Relaxed crystal structures

CsSnCl3 (Pnma), no spin, relaxed in r2SCAN+rVV10:
{"group": "Pnma", "cell": {"a": 7.777, "b": 11.052, "c": 7.76}, "sites": [["Cs", "4c", 0.0338, 0.25, -0.0071], ["Sn", "4b", 0, 0, 0.5], ["Cl", "4c", 0.4983, 0.25, 0.0494], ["Cl", "8d", 0.285, 0.0253, 0.7149]]}

La2SnCl2 (P-3m1), relaxed in r2SCAN+rVV10:
{"group": "P-3m1", "cell": {"a": 4.676, "c": 8.058}, "sites": [["Sn", "1a", 0, 0, 0], ["La", "2d", "1/3", "2/3", 0.2234], ["Cl", "2d", "1/3", "2/3", 0.618]]}

Y2SnCl2 (P-3m1), relaxed in r2SCAN+rVV10:
{"group": "P-3m1", "cell": {"a": 4.212, "c": 9.082}, "sites": [["Sn", "1a", 0, 0, 0], ["Y", "2d", "1/3", "2/3", 0.1946], ["Cl", "2d", "1/3", "2/3", 0.6452]]}

La2SnCl2 (R-3m), relaxed in r2SCAN+rVV10:
{"group": "R-3m", "cell": {"a": 4.493, "c": 27.877}, "sites": [["Sn", "3a", 0, 0, 0], ["La", "6c", 0, 0, 0.4001], ["Cl", "6c", 0, 0, 0.2142]]}

La4Sn2ICl3 (P3m1), relaxed in r2SCAN+rVV10:
{"group": "P3m1", "cell": {"a": 4.635, "c": 17.743}, "sites": [["Sn", "1a", 0, 0, 0], ["La", "1b", "1/3", "2/3", 0.1006], ["Cl", "1c", "2/3", "1/3", 0.1769], ["Cl", "1b", "1/3", "2/3", 0.2851], ["La", "1c", "2/3", "1/3", 0.3551], ["Sn", "1a", 0, 0, 0.4592], ["La", "1b", "1/3", "2/3", 0.5585], ["I", "1c", "2/3", "1/3", 0.6706], ["Cl", "1b", "1/3", "2/3", 0.8243], ["La", "1c", "2/3", "1/3", 0.8961]]}

La4Sn2BrCl3 (P3m1), relaxed in r2SCAN+rVV10:
{"group": "P3m1", "cell": {"a": 4.662, "c": 16.687}, "sites": [["Sn", "1a", 0, 0, 0], ["La", "1b", "1/3", "2/3", 0.107], ["Cl", "1c", "2/3", "1/3", 0.1862], ["Cl", "1b", "1/3", "2/3", 0.3003], ["La", "1c", "2/3", "1/3", 0.3751], ["Sn", "1a", 0, 0, 0.4845], ["La", "1b", "1/3", "2/3", 0.5911], ["Br", "1c", "2/3", "1/3", 0.6843], ["Cl", "1b", "1/3", "2/3", 0.8146], ["La", "1c", "2/3", "1/3", 0.8906]]}

La6Sn3Br2Cl4 (P3m1), relaxed in r2SCAN+rVV10:
{"group": "P3m1", "cell": {"a": 4.655, "c": 25.362}, "sites": [["Sn", "1a", 0, 0, 0], ["La", "1b", "1/3", "2/3", 0.0703], ["Cl", "1c", "2/3", "1/3", 0.1229], ["Cl", "1b", "1/3", "2/3", 0.198], ["La", "1c", "2/3", "1/3", 0.247], ["Sn", "1a", 0, 0, 0.3193], ["La", "1b", "1/3", "2/3", 0.3893], ["Br", "1c", "2/3", "1/3", 0.4514], ["Cl", "1b", "1/3", "2/3", 0.5378], ["La", "1c", "2/3", "1/3", 0.5874], ["Sn", "1a", 0, 0, 0.6597], ["La", "1b", "1/3", "2/3", 0.7296], ["Br", "1c", "2/3", "1/3", 0.7917], ["Cl", "1b", "1/3", "2/3", 0.8781], ["La", "1c", "2/3", "1/3", 0.9277]]}

La6Sn3I2Cl4 (P-3m1), relaxed in r2SCAN+rVV10:
{"group": "P-3m1", "cell": {"a": 4.658, "c": 26.993}, "sites": [["Sn", "1a", 0, 0, 0], ["La", "2d", "1/3", "2/3", 0.0669], ["Cl", "2d", "2/3", "1/3", 0.1146], ["Cl", "2d", "1/3", "2/3", 0.1852], ["La", "2d", "2/3", "1/3", 0.2328], ["Sn", "2c", 0, 0, 0.3], ["La", "2d", "1/3", "2/3", 0.3659], ["I", "2d", "2/3", "1/3", 0.4382]]}

La4Sn2BrCl3 (P-3m1), relaxed in r2SCAN+rVV10:
{"group": "P-3m1", "cell": {"a": 9.37, "c": 8.232}, "sites": [["Sn", "1a", 0, 0, 0], ["Sn", "3e", 0.5, 0, 0], ["La", "2d", "2/3", "1/3", 0.2165], ["La", "6i", 0.1643, 0.8357, 0.2186], ["Br", "2d", "2/3", "1/3", 0.6109], ["Cl", "6i", 0.1643, 0.8357, 0.6238]]}

La4Sn2BrCl3 (P-3m1), relaxed in r2SCAN+rVV10:
{"group": "P-3m1", "cell": {"a": 4.659, "c": 33.562}, "sites": [["Cl", "2d", "1/3", "2/3", 0.0284], ["La", "2d", "2/3", "1/3", 0.0667], ["Sn", "2c", 0, 0, 0.1205], ["La", "2d", "1/3", "2/3", 0.1743], ["Cl", "2d", "2/3", "1/3", 0.2126], ["Cl", "2d", "1/3", "2/3", 0.2694], ["La", "2d", "2/3", "1/3", 0.3077], ["Sn", "2c", 0, 0, 0.3615], ["La", "2d", "1/3", "2/3", 0.415], ["Br", "2d", "2/3", "1/3", 0.4618]]}
